Relaxed point defects in RhPS (P213)

Each is one defect in a periodic cell, named by the atoms that it adds and removes. Nearby atoms may have rearranged, and its site needn't be the most stable one. Unless it was free, the lattice is the bulk crystal's, which may come from another functional.

S in place of one P atom (P35Rh36S37, charge +1), relaxed in r2SCAN+rVV10:
108
Lattice="0 -5.6494 -11.2988 -11.2988 0 5.6494 -5.6494 11.2988 0" pbc="T T T"
S -3.442 -3.445 -9.095
P -5.029 -0.616 -9.097
S -3.446 2.206 -9.1
P -5.032 5.033 -9.093
Rh -5.68 -2.788 -8.508
Rh -5.681 2.862 -8.508
Rh -8.505 -0.033 -8.439
Rh -2.858 -0.032 -8.442
Rh -8.506 5.618 -8.439
S -6.268 -5.027 -7.851
P -7.851 -2.203 -7.853
P -2.203 -2.204 -7.856
S -6.268 0.624 -7.85
P -7.852 3.446 -7.852
S -6.27 6.273 -7.848
P -9.09 -5.03 -6.268
S -10.673 -2.199 -6.272
S -5.025 -2.198 -6.28
P -9.095 0.621 -6.273
P -3.442 0.622 -6.27
S -10.677 3.445 -6.27
S -5.028 3.447 -6.274
P -9.093 6.267 -6.269
Rh -8.434 -2.856 -5.668
Rh -2.798 -2.858 -5.684
Rh -14.092 2.791 -5.69
Rh -8.439 2.784 -5.68
Rh -11.261 -5.611 -5.613
Rh -11.267 0.038 -5.617
Rh -5.612 0.036 -5.616
Rh -11.262 5.68 -5.616
Rh -5.62 5.681 -5.612
P -6.256 -3.45 -5.045
P -11.916 -3.439 -5.031
S -13.506 -0.619 -5.031
S -7.852 -0.617 -5.034
S -2.205 -0.621 -5.027
P -11.922 2.206 -5.031
P -6.266 2.206 -5.03
S -13.503 5.026 -5.026
S -7.858 5.023 -5.025
P -6.28 7.851 -5.029
P -10.695 -0.604 -3.451
P -5.016 -0.61 -3.451
S -9.1 -3.451 -3.45
S -9.092 2.177 -3.432
S -3.442 2.206 -3.447
P -10.679 5.02 -3.449
P -5.032 5.029 -3.444
S -9.121 7.861 -3.442
Rh -11.317 -2.786 -2.856
Rh -5.668 -2.792 -2.868
Rh -11.333 2.852 -2.857
Rh -5.679 2.858 -2.859
Rh -5.688 8.508 -2.868
Rh -8.517 -0.017 -2.79
Rh -2.852 -0.031 -2.789
Rh -14.154 5.63 -2.788
Rh -8.516 5.611 -2.792
S -7.868 -2.219 -2.22
S -11.926 0.624 -2.196
S -6.261 0.617 -2.2
P -13.504 3.446 -2.21
P -7.846 3.441 -2.199
S -11.912 6.258 -2.199
S -6.273 6.269 -2.203
P -7.857 9.098 -2.199
S -10.69 -2.201 -0.616
P -9.099 0.635 -0.607
P -3.44 0.623 -0.615
S -10.676 3.449 -0.62
S -5.024 3.449 -0.624
P -14.75 6.253 -0.606
P -9.092 6.268 -0.615
P -3.446 6.272 -0.626
S -10.681 9.096 -0.616
S -5.029 9.099 -0.629
Rh -11.267 0.038 0.037
Rh -5.613 0.036 0.036
Rh -14.088 2.792 -0.036
Rh -8.435 2.797 -0.028
Rh -2.788 2.795 -0.033
Rh -11.263 5.683 0.038
Rh -5.615 5.687 0.034
Rh -14.091 8.431 -0.02
Rh -8.439 8.441 -0.031
S -7.856 -0.616 0.621
P -11.918 2.209 0.624
P -6.264 2.209 0.622
S -13.501 5.02 0.625
S -7.852 5.029 0.625
P -11.909 7.85 0.634
P -6.268 7.858 0.619
S -7.852 10.677 0.625
P -10.681 -0.616 2.205
S -9.094 2.206 2.21
P -10.677 5.031 2.207
S -14.736 7.858 2.176
S -9.091 7.852 2.208
P -10.676 10.682 2.206
Rh -11.33 2.862 2.793
Rh -11.329 8.511 2.795
Rh -8.506 -0.03 2.857
Rh -14.156 5.616 2.851
P -13.502 3.447 3.444
S -11.919 6.271 3.448
P -13.498 9.101 3.438
S -11.918 0.623 3.452

P in place of one S atom (P37Rh36S35, charge -1), loosely relaxed in r2SCAN+rVV10:
108
Lattice="0 -5.6494 -11.2988 -11.2988 0 5.6494 -5.6494 11.2988 0" pbc="T T T"
S -3.45 -3.444 -9.09
P -5.032 -0.619 -9.097
S -3.442 2.199 -9.089
P -5.021 5.044 -9.097
Rh -5.686 -2.788 -8.52
Rh -5.681 2.865 -8.513
Rh -2.868 -0.038 -8.438
Rh -8.508 5.618 -8.437
S -6.275 -5.025 -7.85
P -7.85 -2.196 -7.87
S -6.273 0.62 -7.855
P -7.851 3.447 -7.855
S -6.27 6.276 -7.856
P -2.218 -2.203 -7.847
P -9.095 -5.023 -6.255
S -10.671 -2.212 -6.276
S -5.039 -2.213 -6.269
P -9.089 0.616 -6.269
P -3.448 0.615 -6.268
S -10.678 3.444 -6.271
S -5.023 3.443 -6.278
P -9.101 6.272 -6.266
Rh -8.445 -2.866 -5.67
Rh -2.798 -2.86 -5.68
Rh -14.085 2.792 -5.677
Rh -8.437 2.794 -5.682
Rh -11.269 -5.62 -5.619
Rh -11.263 0.027 -5.618
Rh -5.621 0.03 -5.616
Rh -11.273 5.682 -5.612
Rh -5.616 5.686 -5.622
P -11.907 -3.445 -5.021
P -6.29 -3.444 -5.01
S -13.506 -0.627 -5.022
S -7.862 -0.629 -5.017
S -2.211 -0.626 -5.026
P -11.916 2.2 -5.025
P -6.267 2.207 -5.03
S -13.511 5.027 -5.017
S -7.857 5.031 -5.027
P -6.269 7.861 -5.034
P -9.117 -3.469 -3.467
P -5.027 5.035 -3.451
P -10.662 -0.637 -3.447
P -5.031 -0.617 -3.443
S -9.091 2.207 -3.449
S -3.444 2.204 -3.439
P -10.683 5.032 -3.44
S -9.092 7.853 -3.44
Rh -11.318 -2.794 -2.868
Rh -5.67 -2.783 -2.853
Rh -11.33 2.852 -2.86
Rh -5.68 2.864 -2.861
Rh -5.68 8.51 -2.86
Rh -8.503 -0.022 -2.786
Rh -2.858 -0.034 -2.789
Rh -14.165 5.629 -2.794
Rh -8.507 5.619 -2.79
P -7.865 -2.217 -2.219
S -11.915 0.609 -2.209
S -6.269 0.624 -2.202
P -13.494 3.429 -2.2
P -7.853 3.445 -2.211
S -11.927 6.281 -2.206
S -6.267 6.271 -2.205
P -7.851 9.092 -2.206
S -10.667 -2.211 -0.633
P -9.091 0.619 -0.621
P -3.443 0.622 -0.617
S -10.681 3.44 -0.628
S -5.027 3.447 -0.626
P -14.743 6.286 -0.636
P -9.095 6.274 -0.621
P -3.44 6.269 -0.616
S -10.676 9.097 -0.622
S -5.025 9.093 -0.625
Rh -11.265 0.027 0.029
Rh -5.616 0.037 0.034
Rh -14.085 2.78 -0.031
Rh -8.442 2.794 -0.039
Rh -2.785 2.79 -0.031
Rh -11.269 5.684 0.028
Rh -5.615 5.684 0.032
Rh -14.083 8.447 -0.02
Rh -8.439 8.447 -0.031
S -7.856 -0.618 0.626
P -11.918 2.199 0.619
P -6.272 2.21 0.617
S -13.511 5.029 0.617
S -7.858 5.033 0.619
P -11.919 7.86 0.621
P -6.267 7.858 0.62
S -7.857 10.679 0.625
P -10.677 -0.616 2.202
S -9.092 2.208 2.196
P -10.677 5.033 2.197
S -14.743 7.855 2.21
S -9.094 7.861 2.206
P -10.681 10.685 2.206
Rh -11.33 2.861 2.786
Rh -11.331 8.512 2.792
Rh -8.509 -0.032 2.863
Rh -14.156 5.615 2.859
Rh -8.508 5.618 2.851
S -11.918 0.62 3.446
P -13.498 3.442 3.445
S -11.917 6.267 3.445
P -13.503 9.094 3.449

One Rh vacancy (P36Rh35S36, charge -3), relaxed in r2SCAN+rVV10:
107
Lattice="0 -5.6494 -11.2988 -11.2988 0 5.6494 -5.6494 11.2988 0" pbc="T T T"
S -3.438 -3.45 -9.098
P -5.037 -0.627 -9.095
S -3.447 2.205 -9.093
P -5.033 5.003 -9.15
Rh -5.681 -2.8 -8.515
Rh -5.674 2.854 -8.491
Rh -8.507 -0.045 -8.441
Rh -2.862 -0.037 -8.443
Rh -8.512 5.605 -8.444
S -6.27 -5.039 -7.858
P -7.856 -2.221 -7.851
P -2.194 -2.211 -7.864
P -7.843 3.443 -7.864
S -6.243 6.238 -7.866
S -6.275 0.595 -7.849
P -9.149 -5.036 -6.294
S -10.709 -2.219 -6.252
S -5.026 -2.21 -6.275
P -9.092 0.614 -6.268
P -3.443 0.612 -6.27
S -10.678 3.446 -6.275
S -5.031 3.436 -6.275
P -9.087 6.27 -6.275
Rh -8.421 -2.877 -5.694
Rh -2.785 -2.86 -5.688
Rh -14.09 2.782 -5.691
Rh -8.442 2.79 -5.692
Rh -11.261 0.04 -5.616
Rh -5.615 0.028 -5.614
Rh -11.256 5.681 -5.614
Rh -5.617 5.679 -5.608
S -13.52 5.046 -5.059
P -11.941 -3.501 -5.038
P -6.273 -3.451 -5.037
S -13.511 -0.626 -5.032
S -7.857 -0.616 -5.023
S -2.202 -0.626 -5.03
P -11.923 2.209 -5.029
P -6.269 2.199 -5.035
S -7.854 5.025 -5.03
P -6.262 7.854 -5.03
S -9.1 -3.457 -3.454
P -10.687 -0.626 -3.45
P -5.027 -0.622 -3.444
S -9.099 2.202 -3.447
S -3.447 2.197 -3.437
P -10.682 5.033 -3.446
P -5.031 5.026 -3.442
S -9.087 7.852 -3.444
Rh -11.337 -2.777 -2.873
Rh -5.68 -2.793 -2.863
Rh -11.334 2.858 -2.859
Rh -5.69 2.854 -2.86
Rh -5.686 8.502 -2.854
Rh -8.512 -0.032 -2.795
Rh -2.855 -0.039 -2.793
Rh -14.17 5.605 -2.774
Rh -8.505 5.607 -2.792
P -7.86 -2.214 -2.217
S -11.922 0.619 -2.205
S -6.269 0.614 -2.204
P -13.511 3.45 -2.208
P -7.859 3.437 -2.207
S -11.906 6.275 -2.206
S -6.267 6.265 -2.197
P -7.841 9.101 -2.197
S -10.668 -2.207 -0.611
P -9.095 0.605 -0.619
P -3.407 0.592 -0.587
S -10.683 3.444 -0.621
S -5.049 3.444 -0.631
P -14.747 6.259 -0.623
P -9.089 6.267 -0.62
P -3.451 6.271 -0.614
S -10.675 9.094 -0.625
S -5.017 9.114 -0.625
Rh -11.262 0.029 0.037
Rh -5.614 0.032 0.027
Rh -14.089 2.783 -0.032
Rh -8.442 2.78 -0.034
Rh -2.791 2.804 -0.027
Rh -11.261 5.681 0.032
Rh -5.623 5.681 0.038
Rh -14.087 8.433 -0.038
Rh -8.441 8.437 -0.038
S -7.852 -0.635 0.602
P -11.918 2.197 0.624
P -6.269 2.199 0.612
S -13.506 5.022 0.625
S -7.858 5.02 0.624
P -11.915 7.852 0.615
P -6.237 7.887 0.596
S -7.835 10.663 0.633
P -10.706 -0.592 2.241
S -9.096 2.194 2.205
P -10.681 5.023 2.206
S -9.087 7.847 2.2
S -14.746 7.854 2.205
P -10.674 10.679 2.197
Rh -11.34 2.852 2.779
Rh -11.331 8.505 2.787
Rh -8.492 -0.032 2.854
Rh -14.158 5.61 2.861
S -11.919 6.269 3.447
P -13.507 9.1 3.444
S -11.925 0.629 3.469
P -13.501 3.437 3.454

S in place of one P atom (P35Rh36S37, charge -2, atomic moments summing to 0.9 μB), relaxed in r2SCAN+rVV10:
108
Lattice="0 -5.6494 -11.2988 -11.2988 0 5.6494 -5.6494 11.2988 0" pbc="T T T"
S -3.442 -3.441 -9.087
P -5.028 -0.62 -9.096
S -3.443 2.205 -9.089
P -5.032 5.03 -9.102
Rh -5.684 -2.788 -8.511
Rh -5.681 2.859 -8.508
Rh -8.505 -0.033 -8.437
Rh -2.861 -0.034 -8.436
Rh -8.51 5.611 -8.438
S -6.272 0.618 -7.855
P -7.85 3.444 -7.854
S -6.274 6.266 -7.863
S -6.277 -5.03 -7.85
P -7.847 -2.2 -7.84
P -2.197 -2.201 -7.849
P -9.105 -5.031 -6.262
S -10.681 -2.209 -6.271
S -5.037 -2.213 -6.27
P -9.089 0.612 -6.261
P -3.448 0.621 -6.27
S -10.681 3.442 -6.269
S -5.033 3.441 -6.272
P -9.1 6.268 -6.268
Rh -8.453 -2.875 -5.685
Rh -2.793 -2.861 -5.685
Rh -14.088 2.794 -5.681
Rh -8.438 2.792 -5.685
Rh -11.272 -5.626 -5.624
Rh -11.268 0.03 -5.614
Rh -5.612 0.037 -5.619
Rh -11.272 5.68 -5.614
Rh -5.619 5.684 -5.619
P -11.916 -3.455 -5.026
P -6.283 -3.451 -5.02
S -13.507 -0.626 -5.027
S -7.858 -0.632 -5.006
S -2.211 -0.624 -5.027
P -11.919 2.204 -5.025
P -6.274 2.197 -5.021
S -13.512 5.024 -5.025
S -7.86 5.026 -5.029
P -6.268 7.861 -5.04
S -9.163 -3.519 -3.519
P -5.025 -0.606 -3.45
P -5.028 5.036 -3.451
S -9.095 7.849 -3.453
P -10.67 -0.626 -3.449
S -9.104 2.207 -3.447
S -3.442 2.204 -3.44
P -10.691 5.037 -3.438
Rh -11.334 -2.796 -2.868
Rh -5.637 -2.796 -2.889
Rh -11.335 2.859 -2.856
Rh -5.675 2.867 -2.868
Rh -5.688 8.507 -2.861
Rh -8.533 0.016 -2.8
Rh -2.858 -0.03 -2.789
Rh -14.176 5.61 -2.804
Rh -8.507 5.613 -2.79
S -11.92 0.616 -2.206
S -6.269 0.645 -2.198
P -7.853 3.443 -2.207
P -13.502 3.452 -2.196
S -11.934 6.293 -2.204
S -6.269 6.268 -2.207
P -7.86 9.088 -2.209
S -7.636 -1.983 -1.98
S -10.658 -2.209 -0.635
P -9.096 0.626 -0.608
P -3.448 0.622 -0.617
S -10.677 3.44 -0.624
S -5.034 3.444 -0.621
P -14.752 6.276 -0.628
P -9.098 6.271 -0.621
P -3.442 6.268 -0.618
S -10.657 9.101 -0.613
S -5.032 9.09 -0.625
Rh -11.266 0.031 0.034
Rh -5.611 0.035 0.042
Rh -14.086 2.785 -0.029
Rh -8.438 2.79 -0.032
Rh -2.79 2.792 -0.033
Rh -11.262 5.678 0.036
Rh -5.614 5.684 0.032
Rh -14.103 8.411 0.018
Rh -8.438 8.435 -0.027
S -7.849 -0.619 0.645
P -11.918 2.2 0.622
P -6.273 2.2 0.626
S -13.513 5.026 0.615
S -7.856 5.028 0.623
P -11.913 7.847 0.627
P -6.267 7.852 0.623
S -7.861 10.677 0.621
P -10.674 -0.619 2.2
S -9.09 2.211 2.211
P -10.672 5.029 2.2
S -14.747 7.85 2.211
S -9.091 7.853 2.208
P -10.679 10.682 2.205
Rh -11.33 2.862 2.791
Rh -11.329 8.508 2.793
Rh -8.512 -0.029 2.864
Rh -14.158 5.617 2.861
S -11.919 0.616 3.444
P -13.5 3.443 3.446
S -11.914 6.266 3.445
P -13.506 9.093 3.445
